Relaxed structures from a DFT study of atomic O adsorbed on Rh(111) precovered with 6.0 Cl per nm²

They can include metastable forms and reference structures, such as a clean host or a free molecule. Learned potentials proposed many of the starting structures, and made any amorphous part.

A slab (Cl6Rh64), relaxed in rev-vdW-DF2 with the first 32 atoms held:
70
Lattice="10.7803 0 0 -5.3901 9.336 0 0 0 22.5" pbc="T T F"
Rh 0 1.556 6
Rh 2.695 1.556 6
Rh 5.39 1.556 6
Rh 8.085 1.556 6
Rh -1.347 3.89 6
Rh 1.347 3.89 6
Rh 4.043 3.89 6
Rh 6.738 3.89 6
Rh -2.695 6.224 6
Rh 0 6.224 6
Rh 2.695 6.224 6
Rh 5.39 6.224 6
Rh -4.043 8.558 6
Rh -1.348 8.558 6
Rh 1.348 8.558 6
Rh 4.043 8.558 6
Rh 1.347 0.778 8.2
Rh 4.043 0.778 8.2
Rh 6.738 0.778 8.2
Rh 9.433 0.778 8.2
Rh 0 3.112 8.2
Rh 2.695 3.112 8.2
Rh 5.39 3.112 8.2
Rh 8.085 3.112 8.2
Rh -1.347 5.446 8.2
Rh 1.347 5.446 8.2
Rh 4.043 5.446 8.2
Rh 6.738 5.446 8.2
Rh -2.695 7.78 8.2
Rh 0 7.78 8.2
Rh 2.695 7.78 8.2
Rh 5.39 7.78 8.2
Rh 9.425 2.339 10.344
Rh 2.687 4.67 10.34
Rh 5.388 0.002 10.365
Rh 10.769 0.012 10.358
Rh 1.348 2.329 10.393
Rh 4.042 2.342 10.363
Rh 6.728 2.332 10.423
Rh -2.691 4.667 10.367
Rh -0.003 4.675 10.405
Rh 5.391 4.672 10.391
Rh -1.359 7.007 10.408
Rh 1.343 7.004 10.361
Rh 4.036 7.002 10.359
Rh 6.734 7.001 10.359
Rh -2.707 9.327 10.377
Rh 2.683 9.333 10.413
Rh -0.004 1.572 12.547
Rh 2.663 1.556 12.526
Rh -1.327 3.88 12.546
Rh 1.355 3.889 12.547
Rh 4.044 3.897 12.55
Rh 2.694 6.209 12.527
Rh 5.371 6.222 12.512
Rh -1.391 8.544 12.534
Rh -4.049 8.57 12.542
Rh 4.01 8.565 12.531
Rh 8.068 1.546 12.565
Rh 5.401 1.574 12.562
Rh 6.733 3.885 12.562
Rh -2.679 6.202 12.569
Rh -0.006 6.224 12.562
Rh 1.358 8.542 12.568
Cl 3.981 0.877 14.41
Cl 5.332 7.897 14.407
Cl 9.454 2.221 14.455
Cl 2.743 4.546 14.455
Cl 7.33 5.082 14.544
Cl 0.606 7.407 14.546

A slab (Cl6Rh64), relaxed in rev-vdW-DF2 with the first 32 atoms held:
70
Lattice="10.7803 0 0 -5.3901 9.336 0 0 0 22.5" pbc="T T F"
Rh 0 1.556 6
Rh 2.695 1.556 6
Rh 5.39 1.556 6
Rh 8.085 1.556 6
Rh -1.347 3.89 6
Rh 1.347 3.89 6
Rh 4.043 3.89 6
Rh 6.738 3.89 6
Rh -2.695 6.224 6
Rh 0 6.224 6
Rh 2.695 6.224 6
Rh 5.39 6.224 6
Rh -4.043 8.558 6
Rh -1.348 8.558 6
Rh 1.348 8.558 6
Rh 4.043 8.558 6
Rh 1.347 0.778 8.2
Rh 4.043 0.778 8.2
Rh 6.738 0.778 8.2
Rh 9.433 0.778 8.2
Rh 0 3.112 8.2
Rh 2.695 3.112 8.2
Rh 5.39 3.112 8.2
Rh 8.085 3.112 8.2
Rh -1.347 5.446 8.2
Rh 1.347 5.446 8.2
Rh 4.043 5.446 8.2
Rh 6.738 5.446 8.2
Rh -2.695 7.78 8.2
Rh 0 7.78 8.2
Rh 2.695 7.78 8.2
Rh 5.39 7.78 8.2
Rh 2.687 4.672 10.344
Rh 6.73 7.004 10.339
Rh 2.689 0 10.359
Rh 8.075 0.005 10.408
Rh 10.775 0.002 10.361
Rh -1.349 2.336 10.365
Rh 1.335 2.33 10.412
Rh 4.031 2.346 10.358
Rh 6.726 2.324 10.378
Rh -2.696 4.676 10.363
Rh -0.01 4.665 10.423
Rh 5.391 4.663 10.392
Rh -1.346 7.005 10.39
Rh 1.352 7 10.366
Rh 4.04 7.009 10.405
Rh -0.004 9.335 10.359
Rh 8.042 1.54 12.535
Rh 2.663 1.562 12.531
Rh 5.384 1.567 12.542
Rh 4.039 3.906 12.547
Rh 6.705 3.89 12.527
Rh -2.693 6.232 12.548
Rh 2.715 6.214 12.546
Rh 5.398 6.223 12.547
Rh -4.043 8.543 12.528
Rh -1.365 8.555 12.513
Rh 0.012 1.539 12.569
Rh -1.336 3.908 12.562
Rh 1.331 3.879 12.565
Rh -0.003 6.219 12.564
Rh 1.364 8.534 12.57
Rh 4.038 8.557 12.562
Cl 3.983 0.885 14.406
Cl 8.024 3.206 14.41
Cl 10.039 0.403 14.547
Cl 2.716 4.544 14.454
Cl 6.786 6.866 14.456
Cl 0.6 7.413 14.546

A slab (Cl6Rh64), relaxed in rev-vdW-DF2 with the first 32 atoms held:
70
Lattice="10.7803 0 0 -5.3901 9.336 0 0 0 22.5" pbc="T T F"
Rh 0 1.556 6
Rh 2.695 1.556 6
Rh 5.39 1.556 6
Rh 8.085 1.556 6
Rh -1.347 3.89 6
Rh 1.347 3.89 6
Rh 4.043 3.89 6
Rh 6.738 3.89 6
Rh -2.695 6.224 6
Rh 0 6.224 6
Rh 2.695 6.224 6
Rh 5.39 6.224 6
Rh -4.043 8.558 6
Rh -1.348 8.558 6
Rh 1.348 8.558 6
Rh 4.043 8.558 6
Rh 1.347 0.778 8.2
Rh 4.043 0.778 8.2
Rh 6.738 0.778 8.2
Rh 9.433 0.778 8.2
Rh 0 3.112 8.2
Rh 2.695 3.112 8.2
Rh 5.39 3.112 8.2
Rh 8.085 3.112 8.2
Rh -1.347 5.446 8.2
Rh 1.347 5.446 8.2
Rh 4.043 5.446 8.2
Rh 6.738 5.446 8.2
Rh -2.695 7.78 8.2
Rh 0 7.78 8.2
Rh 2.695 7.78 8.2
Rh 5.39 7.78 8.2
Rh 8.081 4.667 10.344
Rh 1.34 7.002 10.338
Rh 5.386 0.003 10.358
Rh 8.079 0.001 10.362
Rh 10.774 0 10.358
Rh -1.351 2.345 10.362
Rh 1.346 2.32 10.405
Rh 4.038 2.343 10.365
Rh 6.726 2.329 10.412
Rh 0.007 4.661 10.405
Rh 2.694 4.677 10.367
Rh 5.382 4.665 10.423
Rh -1.352 7.002 10.394
Rh 4.043 7.006 10.389
Rh 6.738 6.995 10.363
Rh -2.709 9.331 10.38
Rh 2.66 1.528 12.534
Rh 8.048 1.562 12.534
Rh -2.676 6.206 12.542
Rh 0.002 6.231 12.546
Rh 2.684 6.243 12.544
Rh -1.361 8.531 12.528
Rh 1.341 8.557 12.532
Rh 4.023 8.559 12.514
Rh 0.003 1.573 12.552
Rh 5.4 1.562 12.554
Rh -1.341 3.901 12.554
Rh 1.344 3.882 12.561
Rh 4.035 3.921 12.579
Rh 6.722 3.879 12.564
Rh 5.387 6.222 12.559
Rh -4.038 8.53 12.557
Cl 4.096 0.676 14.409
Cl 9.378 0.895 14.408
Cl 1.299 7.087 14.448
Cl 2.67 3.813 14.549
Cl 8.109 4.553 14.454
Cl 5.989 7.415 14.544

A slab (Cl6Rh64), relaxed in rev-vdW-DF2 with the first 32 atoms held:
70
Lattice="10.7803 0 0 -5.3901 9.336 0 0 0 22.5" pbc="T T F"
Rh 0 1.556 6
Rh 2.695 1.556 6
Rh 5.39 1.556 6
Rh 8.085 1.556 6
Rh -1.347 3.89 6
Rh 1.347 3.89 6
Rh 4.043 3.89 6
Rh 6.738 3.89 6
Rh -2.695 6.224 6
Rh 0 6.224 6
Rh 2.695 6.224 6
Rh 5.39 6.224 6
Rh -4.043 8.558 6
Rh -1.348 8.558 6
Rh 1.348 8.558 6
Rh 4.043 8.558 6
Rh 1.347 0.778 8.2
Rh 4.043 0.778 8.2
Rh 6.738 0.778 8.2
Rh 9.433 0.778 8.2
Rh 0 3.112 8.2
Rh 2.695 3.112 8.2
Rh 5.39 3.112 8.2
Rh 8.085 3.112 8.2
Rh -1.347 5.446 8.2
Rh 1.347 5.446 8.2
Rh 4.043 5.446 8.2
Rh 6.738 5.446 8.2
Rh -2.695 7.78 8.2
Rh 0 7.78 8.2
Rh 2.695 7.78 8.2
Rh 5.39 7.78 8.2
Rh 6.736 7 10.347
Rh 2.696 9.334 10.341
Rh 0.003 0.002 10.391
Rh 5.39 0.006 10.389
Rh 1.354 2.33 10.376
Rh 4.037 2.334 10.358
Rh 6.738 2.336 10.36
Rh 9.426 2.335 10.36
Rh -2.686 4.661 10.408
Rh -0.004 4.678 10.365
Rh 2.694 4.657 10.403
Rh 5.384 4.68 10.363
Rh -1.342 7.003 10.417
Rh 1.341 7.01 10.368
Rh 4.034 6.997 10.402
Rh -2.702 9.329 10.364
Rh 0.009 1.528 12.527
Rh 5.402 1.559 12.512
Rh 8.083 1.555 12.535
Rh 1.372 3.865 12.532
Rh 6.766 3.895 12.532
Rh 5.375 6.237 12.55
Rh -4.064 8.542 12.541
Rh 1.348 8.578 12.539
Rh 2.683 1.533 12.559
Rh -1.368 3.898 12.556
Rh 4.026 3.908 12.554
Rh -2.686 6.213 12.569
Rh 2.697 6.22 12.566
Rh -0.002 6.256 12.574
Rh -1.349 8.557 12.567
Rh 4.035 8.565 12.553
Cl -0.069 3.02 14.407
Cl 5.422 3.221 14.405
Cl 8.18 0.091 14.452
Cl 3.396 0.399 14.542
Cl 1.363 6.178 14.546
Cl 6.718 6.859 14.455

A slab (Cl6ORh64), relaxed in rev-vdW-DF2 with the first 32 atoms held:
71
Lattice="10.7803 0 0 -5.3901 9.336 0 0 0 22.5" pbc="T T F"
Rh 0 1.556 6
Rh 2.695 1.556 6
Rh 5.39 1.556 6
Rh 8.085 1.556 6
Rh -1.347 3.89 6
Rh 1.347 3.89 6
Rh 4.043 3.89 6
Rh 6.738 3.89 6
Rh -2.695 6.224 6
Rh 0 6.224 6
Rh 2.695 6.224 6
Rh 5.39 6.224 6
Rh -4.043 8.558 6
Rh -1.348 8.558 6
Rh 1.348 8.558 6
Rh 4.043 8.558 6
Rh 1.347 0.778 8.2
Rh 4.043 0.778 8.2
Rh 6.738 0.778 8.2
Rh 9.433 0.778 8.2
Rh 0 3.112 8.2
Rh 2.695 3.112 8.2
Rh 5.39 3.112 8.2
Rh 8.085 3.112 8.2
Rh -1.347 5.446 8.2
Rh 1.347 5.446 8.2
Rh 4.043 5.446 8.2
Rh 6.738 5.446 8.2
Rh -2.695 7.78 8.2
Rh 0 7.78 8.2
Rh 2.695 7.78 8.2
Rh 5.39 7.78 8.2
Rh 8.073 4.66 10.348
Rh 1.339 6.997 10.349
Rh 5.395 0.005 10.376
Rh 8.085 0.009 10.353
Rh 10.773 0.001 10.384
Rh -1.352 2.341 10.356
Rh 1.354 2.326 10.419
Rh 4.036 2.342 10.367
Rh 6.732 2.337 10.425
Rh 0.001 4.657 10.356
Rh 2.704 4.671 10.407
Rh 5.392 4.68 10.395
Rh -4.036 6.997 10.359
Rh -1.332 6.997 10.401
Rh 4.045 7.003 10.351
Rh -2.707 9.33 10.379
Rh 5.405 1.54 12.539
Rh -1.364 3.895 12.532
Rh 2.706 6.216 12.524
Rh 5.392 6.262 12.546
Rh -1.346 8.521 12.546
Rh 1.326 8.566 12.53
Rh 4.037 8.57 12.499
Rh -0.009 1.581 12.573
Rh 2.658 1.555 12.56
Rh 8.092 1.552 12.57
Rh 1.347 3.876 12.573
Rh 4.033 3.914 12.564
Rh 0.013 6.21 12.56
Rh -2.665 6.257 12.559
Rh -4.036 8.546 12.559
Rh 6.7 3.882 12.734
O -2.627 4.739 13.802
Cl 3.992 0.677 14.41
Cl 2.59 7.788 14.394
Cl 9.452 1.588 14.556
Cl 5.163 3.882 14.63
Cl 0.652 4.98 14.554
Cl 6.057 7.49 14.558

A slab (Cl6ORh64), relaxed in rev-vdW-DF2 with the first 32 atoms held:
71
Lattice="10.7803 0 0 -5.3901 9.336 0 0 0 22.5" pbc="T T F"
Rh 0 1.556 6
Rh 2.695 1.556 6
Rh 5.39 1.556 6
Rh 8.085 1.556 6
Rh -1.347 3.89 6
Rh 1.347 3.89 6
Rh 4.043 3.89 6
Rh 6.738 3.89 6
Rh -2.695 6.224 6
Rh 0 6.224 6
Rh 2.695 6.224 6
Rh 5.39 6.224 6
Rh -4.043 8.558 6
Rh -1.348 8.558 6
Rh 1.348 8.558 6
Rh 4.043 8.558 6
Rh 1.347 0.778 8.2
Rh 4.043 0.778 8.2
Rh 6.738 0.778 8.2
Rh 9.433 0.778 8.2
Rh 0 3.112 8.2
Rh 2.695 3.112 8.2
Rh 5.39 3.112 8.2
Rh 8.085 3.112 8.2
Rh -1.347 5.446 8.2
Rh 1.347 5.446 8.2
Rh 4.043 5.446 8.2
Rh 6.738 5.446 8.2
Rh -2.695 7.78 8.2
Rh 0 7.78 8.2
Rh 2.695 7.78 8.2
Rh 5.39 7.78 8.2
Rh 8.08 4.667 10.345
Rh 5.395 0.02 10.375
Rh 8.073 0.004 10.421
Rh -1.34 2.324 10.369
Rh 1.344 2.345 10.365
Rh 4.031 2.334 10.367
Rh 6.742 2.346 10.387
Rh -0.015 4.672 10.373
Rh 2.702 4.669 10.37
Rh 5.393 4.681 10.375
Rh -4.048 7.014 10.384
Rh -1.342 6.992 10.394
Rh 1.348 7.011 10.367
Rh 4.034 6.993 10.398
Rh -2.687 9.324 10.369
Rh 5.376 9.331 10.364
Rh -0.005 1.552 12.523
Rh 2.698 1.557 12.519
Rh 5.375 1.588 12.547
Rh 1.34 3.875 12.521
Rh 4.003 3.863 12.545
Rh 6.742 3.922 12.549
Rh -0.048 6.194 12.534
Rh 2.7 6.212 12.539
Rh -4.027 8.569 12.52
Rh 8.1 1.561 12.564
Rh -1.325 3.857 12.556
Rh -2.674 6.237 12.593
Rh -1.345 8.539 12.553
Rh 4.005 8.549 12.559
Rh 1.327 8.604 12.574
Rh 5.348 6.243 12.723
O 6.81 5.453 13.831
Cl 1.393 0.782 14.408
Cl 1.31 5.304 14.425
Cl 4.763 2.828 14.54
Cl -0.039 8.517 14.547
Cl 8.749 2.73 14.551
Cl 4.399 7.465 14.624

A slab (Cl6ORh64), relaxed in rev-vdW-DF2 with the first 32 atoms held:
71
Lattice="10.7803 0 0 -5.3901 9.336 0 0 0 22.5" pbc="T T F"
Rh 0 1.556 6
Rh 2.695 1.556 6
Rh 5.39 1.556 6
Rh 8.085 1.556 6
Rh -1.347 3.89 6
Rh 1.347 3.89 6
Rh 4.043 3.89 6
Rh 6.738 3.89 6
Rh -2.695 6.224 6
Rh 0 6.224 6
Rh 2.695 6.224 6
Rh 5.39 6.224 6
Rh -4.043 8.558 6
Rh -1.348 8.558 6
Rh 1.348 8.558 6
Rh 4.043 8.558 6
Rh 1.347 0.778 8.2
Rh 4.043 0.778 8.2
Rh 6.738 0.778 8.2
Rh 9.433 0.778 8.2
Rh 0 3.112 8.2
Rh 2.695 3.112 8.2
Rh 5.39 3.112 8.2
Rh 8.085 3.112 8.2
Rh -1.347 5.446 8.2
Rh 1.347 5.446 8.2
Rh 4.043 5.446 8.2
Rh 6.738 5.446 8.2
Rh -2.695 7.78 8.2
Rh 0 7.78 8.2
Rh 2.695 7.78 8.2
Rh 5.39 7.78 8.2
Rh 10.773 0.011 10.368
Rh 1.359 2.332 10.36
Rh 6.726 2.32 10.368
Rh 9.425 2.341 10.36
Rh 4.043 2.351 10.37
Rh -2.686 4.665 10.38
Rh -0.005 4.678 10.37
Rh 2.68 4.673 10.383
Rh 5.401 4.668 10.369
Rh -1.348 7.018 10.389
Rh 1.348 6.98 10.385
Rh 4.037 7.004 10.373
Rh 6.73 6.991 10.404
Rh -2.706 9.328 10.36
Rh 0.005 9.325 10.361
Rh 2.705 9.332 10.409
Rh 0.003 1.562 12.517
Rh 2.689 1.569 12.522
Rh 5.39 1.552 12.529
Rh -1.348 3.906 12.511
Rh 1.365 3.867 12.53
Rh 4.042 3.878 12.527
Rh 5.419 6.189 12.537
Rh -1.394 8.574 12.523
Rh 8.048 1.547 12.573
Rh 6.737 3.872 12.554
Rh -2.716 6.234 12.557
Rh 2.68 6.227 12.629
Rh -4.06 8.566 12.557
Rh 1.369 8.6 12.57
Rh 4.072 8.611 12.561
Rh -0.038 6.256 12.714
O 1.387 7.118 13.833
Cl 3.978 0.8 14.42
Cl 0.179 3.052 14.43
Cl 7.403 2.744 14.55
Cl 4.178 5.253 14.472
Cl -1.597 6.168 14.618
Cl 5.418 8.56 14.553
